Relaxed structures: P212121 BeO2H2(001) on Fm-3m PbTe(110)

3 cells of BeO2H2(001) on 2 of PbTe(110), with [010] along [1-10]; the film is strained by +0.8% and −2.1% in the plane and +1.1% along its normal. The learned potential PET-MAD placed the film on the substrate, for up to three pairs of terminations. DFT then relaxed up to 6 Å on each side of the interface, with the rest of the substrate held and the rest of the film rigid, and the same atoms of each slab alone.

The interface (30 Be, 60 H, 60 O, 20 Pb and 20 Te atoms), relaxed in r2SCAN+rVV10:
190
Lattice="4.6017 0 0 0 13.0155 0 0 0 53.76" pbc="T T F"
Te 2.298 6.439 6.613
Te 2.298 12.946 6.613
Pb 2.299 3.416 6.79
Pb 2.299 9.924 6.79
Pb 0 6.506 8.721
Pb 0 13.014 8.721
Te 4.599 3.229 8.844
Te 4.599 9.736 8.844
Te 2.301 0 11.255
Pb 2.301 3.254 11.255
Te 2.301 6.508 11.255
Pb 2.301 9.762 11.255
Pb 0 0 13.555
Te 0 3.254 13.555
Pb 0 6.508 13.555
Te 0 9.762 13.555
Te 2.301 0 15.856
Pb 2.301 3.254 15.856
Te 2.301 6.508 15.856
Pb 2.301 9.762 15.856
Pb 0 0 18.157
Te 0 3.254 18.157
Pb 0 6.508 18.157
Te 0 9.762 18.157
Te 2.301 0 20.458
Pb 2.301 3.254 20.458
Te 2.301 6.508 20.458
Pb 2.301 9.762 20.458
Pb 0 0 22.759
Te 0 3.254 22.759
Pb 0 6.508 22.759
Te 0 9.762 22.759
Te 2.317 6.483 25.106
Pb 2.225 9.76 25.16
Te 2.268 13.001 25.205
Pb 2.353 3.253 25.284
Pb 4.534 6.579 27.192
Pb 4.6 0.17 27.343
Te 4.497 9.662 27.321
Te 0.145 3.285 27.469
H 2.146 11.238 28.268
H 2.514 5.194 29.01
O 2.038 11.886 28.977
H 2.553 0.571 29.407
O 2.764 6.062 29.358
O 2.825 1.465 29.675
H 0.316 9.702 29.841
Be 1.676 2.219 30.317
H 4.278 5.743 30.258
Be 1.736 6.615 30.334
Be 1.547 11.34 30.293
H 4.174 1.396 30.39
O 0.701 10.091 30.651
O 0.484 1.38 30.828
O 0.494 5.814 30.794
O 1.935 3.513 31.184
H 2.87 3.745 31.324
O 2.02 7.828 31.258
H 2.951 8.097 31.395
O 1.912 12.156 31.56
H 2.843 12.455 31.639
Be 0.974 4.672 31.851
Be 1.065 9.039 31.852
Be 0.937 0.391 31.986
H 2.071 2.145 32.646
O 4.282 4.077 32.6
H 2.093 6.423 32.607
O 4.315 8.458 32.565
H 2.072 10.772 32.595
O 4.231 12.777 32.662
O 1.991 5.503 32.901
H 4.396 7.55 32.911
O 1.991 9.855 32.932
O 1.95 1.254 33.011
H 4.356 3.171 32.954
H 4.325 11.886 33.053
Be 3.334 4.94 33.63
Be 3.336 9.289 33.628
Be 3.303 0.641 33.672
H 0.577 1.626 34.071
H 0.571 5.953 34.074
H 0.573 10.293 34.068
O 4.235 1.83 34.214
O 4.235 6.169 34.214
O 4.235 10.507 34.214
O 2.873 4.007 34.886
O 2.873 8.345 34.886
O 2.873 12.684 34.886
H 1.945 3.721 35.007
H 1.945 8.06 35.007
H 1.945 12.398 35.007
Be 3.793 2.792 35.448
Be 3.793 7.131 35.448
Be 3.793 11.47 35.448
H 2.688 1.042 36.006
H 2.688 5.38 36.006
H 2.688 9.719 36.006
O 0.547 3.34 36.137
O 0.547 7.679 36.137
O 0.547 12.017 36.137
O 2.837 1.899 36.459
O 2.837 6.237 36.459
O 2.837 10.576 36.459
H 0.519 4.225 36.552
H 0.519 8.563 36.552
H 0.519 12.902 36.552
Be 1.493 2.472 37.167
Be 1.493 6.811 37.167
Be 1.493 11.149 37.167
H 4.24 1.4 37.532
H 4.24 5.739 37.532
H 4.24 10.077 37.532
O 0.58 1.258 37.731
O 0.58 5.596 37.731
O 0.58 9.934 37.731
O 1.947 3.42 38.401
O 1.947 7.758 38.401
O 1.947 12.097 38.401
H 2.877 3.699 38.53
H 2.877 8.037 38.53
H 2.877 12.376 38.53
Be 1.023 0.291 38.963
Be 1.023 4.629 38.963
Be 1.023 8.968 38.963
H 2.121 2.037 39.517
H 2.121 6.375 39.517
H 2.121 10.714 39.517
O 4.277 4.077 39.663
O 4.277 8.415 39.663
O 4.277 12.754 39.663
O 1.981 1.183 39.976
O 1.981 5.521 39.976
O 1.981 9.86 39.976
H 4.308 3.193 40.078
H 4.308 7.531 40.078
H 4.308 11.87 40.078
Be 3.327 0.613 40.683
Be 3.327 4.951 40.683
Be 3.327 9.29 40.683
H 0.577 1.692 41.061
H 0.577 6.03 41.061
H 0.577 10.369 41.061
O 4.235 1.83 41.249
O 4.235 6.169 41.249
O 4.235 10.507 41.249
O 2.873 4.007 41.922
O 2.873 8.345 41.922
O 2.873 12.684 41.922
H 1.945 3.721 42.042
H 1.945 8.06 42.042
H 1.945 12.398 42.042
Be 3.79 2.789 42.481
Be 3.79 7.128 42.481
Be 3.79 11.466 42.481
H 2.739 1.032 43.146
H 2.739 5.37 43.146
H 2.739 9.709 43.146
O 0.541 3.361 43.165
O 0.541 7.7 43.165
O 0.541 12.038 43.165
H 0.457 4.286 43.45
H 0.457 8.624 43.45
H 0.457 12.963 43.45
O 2.834 1.933 43.509
O 2.834 6.272 43.509
O 2.834 10.61 43.509
Be 1.527 2.527 44.24
Be 1.527 6.866 44.24
Be 1.527 11.204 44.24
H 4.214 1.615 44.641
H 4.214 5.953 44.641
H 4.214 10.292 44.641
O 0.539 1.341 44.783
O 0.539 5.68 44.783
O 0.539 10.018 44.783
O 1.931 3.57 45.385
O 1.931 7.908 45.385
O 1.931 12.247 45.385
Be 0.726 0.12 45.724
Be 0.726 4.458 45.724
Be 0.726 8.797 45.724
H 2.82 3.698 45.819
H 2.82 8.036 45.819
H 2.82 12.375 45.819
O 4.174 4.038 46.595
O 4.174 8.376 46.595
O 4.174 12.715 46.595
H 4.34 3.263 47.133
H 4.34 7.602 47.133
H 4.34 11.94 47.133

The strained slab of P212121 BeO2H2(001) alone (30 Be, 60 H and 60 O atoms), relaxed in r2SCAN+rVV10:
150
Lattice="4.6017 0 0 0 13.0155 0 0 0 32" pbc="T T F"
H 2.761 1.103 6.91
H 2.762 5.441 6.91
H 2.762 9.78 6.911
O 2.931 1.879 7.448
O 2.931 6.217 7.448
O 2.931 10.556 7.449
H 4.294 1.535 8.232
H 4.295 5.873 8.232
H 4.295 10.211 8.232
Be 1.78 2.301 8.325
Be 1.78 6.64 8.325
Be 1.78 10.979 8.326
O 0.574 1.416 8.682
O 0.575 5.755 8.681
O 0.575 10.093 8.682
O 1.974 3.521 9.267
O 1.975 7.86 9.267
O 1.975 12.199 9.268
H 2.902 3.798 9.408
H 2.903 8.138 9.408
H 2.902 12.477 9.409
Be 0.981 0.366 9.82
Be 0.98 4.704 9.82
Be 0.98 9.042 9.82
H 2.07 2.127 10.587
O 4.277 4.106 10.551
H 2.07 6.465 10.586
O 4.277 8.444 10.552
H 2.07 10.803 10.587
O 4.277 12.783 10.551
O 1.978 1.207 10.886
H 4.36 3.204 10.916
O 1.977 5.545 10.885
H 4.361 7.542 10.917
O 1.977 9.883 10.886
H 4.361 11.881 10.916
Be 3.323 0.625 11.583
Be 3.323 4.964 11.583
Be 3.323 9.302 11.583
H 0.572 1.618 12.011
H 0.572 5.956 12.012
H 0.572 10.295 12.012
O 4.234 1.836 12.15
O 4.234 6.175 12.15
O 4.234 10.513 12.15
O 2.872 4.013 12.822
O 2.872 8.352 12.822
O 2.872 12.69 12.822
H 1.943 3.727 12.943
H 1.943 8.066 12.943
H 1.943 12.404 12.943
Be 3.792 2.799 13.385
Be 3.792 7.137 13.385
Be 3.792 11.476 13.385
H 2.687 1.048 13.942
H 2.687 5.387 13.942
H 2.687 9.725 13.942
O 0.546 3.346 14.074
O 0.546 7.685 14.074
O 0.546 12.023 14.074
O 2.836 1.905 14.396
O 2.836 6.243 14.396
O 2.836 10.582 14.396
H 0.518 4.231 14.488
H 0.518 8.57 14.488
H 0.518 12.908 14.488
Be 1.492 2.478 15.104
Be 1.492 6.817 15.104
Be 1.492 11.155 15.104
H 4.239 1.407 15.469
H 4.239 5.745 15.469
H 4.239 10.084 15.469
O 0.579 1.264 15.668
O 0.579 5.602 15.668
O 0.579 9.941 15.668
O 1.946 3.426 16.338
O 1.946 7.765 16.338
O 1.946 12.103 16.338
H 2.876 3.705 16.466
H 2.876 8.044 16.466
H 2.876 12.382 16.466
Be 1.022 0.297 16.899
Be 1.022 4.636 16.899
Be 1.022 8.974 16.899
H 2.12 2.043 17.453
H 2.12 6.381 17.453
H 2.12 10.72 17.453
O 4.276 4.083 17.599
O 4.276 8.422 17.599
O 4.276 12.76 17.599
O 1.979 1.189 17.912
O 1.979 5.527 17.912
O 1.979 9.866 17.912
H 4.307 3.199 18.015
H 4.307 7.537 18.015
H 4.307 11.876 18.015
Be 3.325 0.619 18.619
Be 3.325 4.957 18.619
Be 3.325 9.296 18.619
H 0.576 1.698 18.997
H 0.576 6.037 18.997
H 0.576 10.375 18.997
O 4.234 1.836 19.186
O 4.234 6.175 19.186
O 4.234 10.513 19.186
O 2.872 4.013 19.858
O 2.872 8.352 19.858
O 2.872 12.69 19.858
H 1.943 3.727 19.979
H 1.943 8.066 19.979
H 1.943 12.404 19.979
Be 3.788 2.796 20.417
Be 3.788 7.134 20.417
Be 3.788 11.473 20.417
H 2.738 1.038 21.083
O 0.54 3.368 21.102
H 2.738 5.377 21.083
O 0.54 7.706 21.102
H 2.738 9.715 21.083
O 0.54 12.045 21.102
O 2.833 1.939 21.445
H 0.455 4.292 21.386
O 2.833 6.278 21.445
H 0.455 8.631 21.386
O 2.833 10.616 21.445
H 0.455 12.969 21.386
Be 1.526 2.533 22.177
Be 1.526 6.872 22.177
Be 1.526 11.21 22.177
H 4.213 1.621 22.578
H 4.213 5.959 22.578
H 4.213 10.298 22.578
O 0.537 1.347 22.719
O 0.537 5.686 22.719
O 0.537 10.024 22.719
O 1.93 3.576 23.321
O 1.93 7.915 23.321
O 1.93 12.253 23.321
Be 0.725 0.126 23.66
Be 0.725 4.464 23.66
Be 0.725 8.803 23.66
H 2.819 3.704 23.756
H 2.819 8.042 23.756
H 2.819 12.381 23.756
O 4.173 4.044 24.531
O 4.173 8.383 24.531
O 4.173 12.721 24.531
H 4.339 3.27 25.07
H 4.339 7.608 25.07
H 4.339 11.947 25.07

The interface (30 Be, 60 H, 60 O, 20 Pb and 20 Te atoms), relaxed in r2SCAN+rVV10:
190
Lattice="4.6017 0 0 0 13.0155 0 0 0 53.76" pbc="T T F"
Te 2.298 6.439 6.838
Te 2.298 12.946 6.838
Pb 2.299 3.416 7.015
Pb 2.299 9.924 7.015
Pb 0 6.506 8.945
Pb 0 13.014 8.945
Te 4.599 3.229 9.068
Te 4.599 9.736 9.068
Te 2.301 0 11.479
Pb 2.301 3.254 11.479
Te 2.301 6.508 11.479
Pb 2.301 9.762 11.479
Pb 0 0 13.78
Te 0 3.254 13.78
Pb 0 6.508 13.78
Te 0 9.762 13.78
Te 2.301 0 16.081
Pb 2.301 3.254 16.081
Te 2.301 6.508 16.081
Pb 2.301 9.762 16.081
Pb 0 0 18.381
Te 0 3.254 18.381
Pb 0 6.508 18.381
Te 0 9.762 18.381
Te 2.301 0 20.682
Pb 2.301 3.254 20.682
Te 2.301 6.508 20.682
Pb 2.301 9.762 20.682
Pb 0 0 22.983
Te 0 3.254 22.983
Pb 0 6.508 22.983
Te 0 9.762 22.983
Te 2.336 12.939 25.333
Pb 2.277 3.208 25.407
Pb 2.283 9.725 25.448
Te 2.38 6.451 25.481
Pb 0.178 13.003 27.448
Te 4.587 3.09 27.516
Pb 0.193 6.667 27.599
Te 4.542 9.723 27.61
H 1.907 3.382 29.166
H 2.754 8.139 29.375
O 1.879 12.483 29.647
H 2.815 12.708 29.563
O 1.912 7.817 29.726
O 2.185 3.693 30.04
H 3.838 4.097 30.411
Be 1.232 8.958 30.504
H 2.155 10.921 30.576
Be 1.238 0.4 30.669
Be 1.308 4.72 30.744
H 2.185 2.356 30.847
H 2.139 6.65 30.814
O 4.41 4.676 30.961
O 4.38 0.1 31.084
O 4.452 8.703 31.146
O 2.102 10.12 31.141
O 2.065 1.507 31.372
H 4.276 12.184 31.372
O 2.072 5.888 31.461
H 4.342 7.788 31.481
Be 3.422 9.627 32.01
Be 3.422 0.987 32.111
Be 3.464 5.352 32.1
H 0.635 2.108 32.411
H 0.698 6.393 32.542
H 0.628 10.687 32.456
O 4.289 10.873 32.603
O 4.325 2.125 32.736
O 4.35 6.533 32.714
O 2.916 -0.001 33.294
O 2.969 4.364 33.292
O 2.916 8.712 33.264
H 2.031 4.148 33.444
H 1.98 8.488 33.427
H 1.976 12.823 33.477
Be 3.879 3.152 33.873
Be 3.857 7.515 33.893
Be 3.856 11.843 33.876
H 2.75 1.432 34.447
H 2.75 5.771 34.447
H 2.75 10.11 34.447
O 0.609 3.731 34.579
O 0.609 8.069 34.579
O 0.609 12.408 34.579
O 2.899 2.289 34.901
O 2.899 6.628 34.901
O 2.899 10.966 34.901
H 0.581 0.277 34.993
H 0.581 4.615 34.993
H 0.581 8.954 34.993
Be 1.555 2.863 35.609
Be 1.555 7.201 35.609
Be 1.555 11.54 35.609
H 4.302 1.791 35.974
H 4.302 6.129 35.974
H 4.302 10.468 35.974
O 0.642 1.648 36.172
O 0.642 5.987 36.172
O 0.642 10.325 36.172
O 2.009 3.811 36.843
O 2.009 8.149 36.843
O 2.009 12.488 36.843
H 2.939 4.09 36.971
H 2.939 8.428 36.971
H 2.939 12.767 36.971
Be 1.085 0.682 37.404
Be 1.085 5.02 37.404
Be 1.085 9.358 37.404
H 2.183 2.427 37.958
H 2.183 6.766 37.958
H 2.183 11.104 37.958
O 4.339 0.129 38.105
O 4.339 4.468 38.105
O 4.339 8.806 38.105
O 2.042 1.573 38.417
O 2.042 5.912 38.417
O 2.042 10.25 38.417
H 4.37 3.583 38.52
H 4.37 7.922 38.52
H 4.37 12.26 38.52
Be 3.389 1.003 39.124
Be 3.389 5.342 39.124
Be 3.389 9.68 39.124
H 0.639 2.083 39.502
H 0.639 6.421 39.502
H 0.639 10.76 39.502
O 4.297 2.221 39.691
O 4.297 6.559 39.691
O 4.297 10.898 39.691
O 2.935 0.059 40.363
O 2.935 4.397 40.363
O 2.935 8.736 40.363
H 2.006 4.112 40.484
H 2.006 8.45 40.484
H 2.006 12.789 40.484
Be 3.855 3.183 40.925
Be 3.855 7.521 40.925
Be 3.855 11.86 40.925
H 2.75 1.432 41.483
H 2.75 5.771 41.483
H 2.75 10.11 41.483
O 0.609 3.731 41.614
O 0.609 8.069 41.614
O 0.609 12.408 41.614
O 2.899 2.289 41.937
O 2.899 6.628 41.937
O 2.899 10.966 41.937
H 0.581 0.277 42.029
H 0.581 4.615 42.029
H 0.581 8.954 42.029
Be 1.554 2.85 42.643
Be 1.554 7.188 42.643
Be 1.554 11.527 42.643
H 4.298 1.824 43.019
H 4.298 6.162 43.019
H 4.298 10.501 43.019
O 0.637 1.631 43.191
O 0.637 5.97 43.191
O 0.637 10.308 43.191
O 1.996 3.807 43.876
O 1.996 8.146 43.876
O 1.996 12.484 43.876
H 2.938 3.986 44.038
H 2.938 8.324 44.038
H 2.938 12.663 44.038
Be 1.111 0.69 44.436
Be 1.111 5.029 44.436
Be 1.111 9.367 44.436
H 1.962 2.509 45.132
H 1.962 6.847 45.132
H 1.962 11.186 45.132
O 4.367 0.189 45.185
O 4.367 4.528 45.185
O 4.367 8.866 45.185
O 2.112 1.575 45.374
O 2.112 5.914 45.374
O 2.112 10.252 45.374
Be 3.576 1.369 45.826
H 4.398 3.704 45.777
Be 3.576 5.707 45.826
H 4.398 8.043 45.777
Be 3.576 10.046 45.826
H 4.398 12.381 45.777
O 4.234 2.449 46.647
O 4.234 6.787 46.647
O 4.234 11.126 46.647
H 0.525 2.225 46.921
H 0.525 6.564 46.921
H 0.525 10.902 46.921

The strained slab of P212121 BeO2H2(001) alone (30 Be, 60 H and 60 O atoms), relaxed in r2SCAN+rVV10:
150
Lattice="4.6017 0 0 0 13.0155 0 0 0 30.72" pbc="T T F"
H 2.797 3.804 6.68
H 2.796 8.141 6.679
H 2.797 12.48 6.681
O 1.908 3.571 6.962
O 1.907 7.909 6.961
O 1.908 12.248 6.962
Be 1.248 0.31 7.788
H 2.073 2.31 7.839
Be 1.248 4.648 7.788
H 2.073 6.649 7.839
Be 1.247 8.986 7.787
H 2.073 10.986 7.837
O 4.391 0.095 8.248
O 4.391 4.433 8.248
O 4.391 8.771 8.247
O 2.042 1.488 8.431
O 2.042 5.826 8.431
O 2.042 10.164 8.43
H 4.235 3.501 8.493
H 4.234 7.839 8.492
H 4.235 12.178 8.492
Be 3.387 0.98 9.186
Be 3.386 5.319 9.186
Be 3.386 9.656 9.185
H 0.614 2.028 9.587
H 0.615 6.366 9.587
H 0.614 10.704 9.587
O 4.273 2.195 9.761
O 4.273 6.533 9.761
O 4.272 10.871 9.761
O 2.897 0.028 10.418
O 2.897 4.367 10.417
O 2.896 8.705 10.417
H 1.959 4.145 10.571
H 1.959 8.483 10.572
H 1.959 12.822 10.572
Be 3.825 3.163 10.992
Be 3.826 7.501 10.992
Be 3.825 11.84 10.992
H 2.718 1.422 11.556
H 2.718 5.76 11.556
H 2.718 10.099 11.556
O 0.577 3.72 11.687
O 0.577 8.058 11.687
O 0.577 12.397 11.687
O 2.866 2.278 12.01
O 2.866 6.617 12.01
O 2.866 10.955 12.01
H 0.549 0.266 12.102
H 0.549 4.605 12.102
H 0.549 8.943 12.102
Be 1.523 2.852 12.717
Be 1.523 7.19 12.717
Be 1.523 11.529 12.717
H 4.27 1.78 13.082
H 4.27 6.119 13.082
H 4.27 10.457 13.082
O 0.609 1.637 13.281
O 0.609 5.976 13.281
O 0.609 10.314 13.281
O 1.976 3.8 13.951
O 1.976 8.138 13.951
O 1.976 12.477 13.951
H 2.906 4.079 14.08
H 2.906 8.417 14.08
H 2.906 12.756 14.08
Be 1.053 0.671 14.513
Be 1.053 5.009 14.513
Be 1.053 9.348 14.513
H 2.151 2.416 15.067
H 2.151 6.755 15.067
H 2.151 11.093 15.067
O 4.307 0.118 15.213
O 4.307 4.457 15.213
O 4.307 8.795 15.213
O 2.01 1.562 15.526
O 2.01 5.901 15.526
O 2.01 10.239 15.526
H 4.338 3.572 15.629
H 4.338 7.911 15.629
H 4.338 12.249 15.629
Be 3.356 0.993 16.233
Be 3.356 5.331 16.233
Be 3.356 9.67 16.233
H 0.607 2.072 16.611
H 0.607 6.41 16.611
H 0.607 10.749 16.611
O 4.265 2.21 16.799
O 4.265 6.548 16.799
O 4.265 10.887 16.799
O 2.903 0.048 17.472
O 2.903 4.387 17.472
O 2.903 8.725 17.472
H 1.974 4.101 17.592
H 1.974 8.439 17.592
H 1.974 12.778 17.592
Be 3.823 3.172 18.034
Be 3.823 7.511 18.034
Be 3.823 11.849 18.034
H 2.718 1.422 18.591
H 2.718 5.76 18.591
H 2.718 10.099 18.591
O 0.577 3.72 18.723
O 0.577 8.058 18.723
O 0.577 12.397 18.723
O 2.866 2.278 19.045
O 2.866 6.617 19.045
O 2.866 10.955 19.045
H 0.549 0.266 19.138
H 0.549 4.605 19.138
H 0.549 8.943 19.138
Be 1.522 2.839 19.751
Be 1.522 7.178 19.751
Be 1.522 11.516 19.751
H 4.265 1.813 20.127
H 4.265 6.152 20.127
H 4.265 10.49 20.127
O 0.604 1.621 20.299
O 0.604 5.959 20.299
O 0.604 10.298 20.299
O 1.964 3.796 20.985
O 1.964 8.135 20.985
O 1.964 12.473 20.985
H 2.906 3.975 21.147
H 2.906 8.313 21.147
H 2.906 12.652 21.147
Be 1.079 0.679 21.545
Be 1.079 5.018 21.545
Be 1.079 9.356 21.545
H 1.93 2.498 22.241
H 1.93 6.836 22.241
H 1.93 11.175 22.241
O 4.334 0.178 22.294
O 4.334 4.517 22.294
O 4.334 8.855 22.294
O 2.08 1.564 22.483
O 2.08 5.903 22.483
O 2.08 10.241 22.483
Be 3.544 1.358 22.935
H 4.366 3.693 22.886
Be 3.544 5.697 22.935
H 4.366 8.032 22.886
Be 3.544 10.035 22.935
H 4.366 12.37 22.886
O 4.202 2.438 23.756
O 4.202 6.777 23.756
O 4.202 11.115 23.756
H 0.493 2.215 24.029
H 0.493 6.553 24.029
H 0.493 10.892 24.029
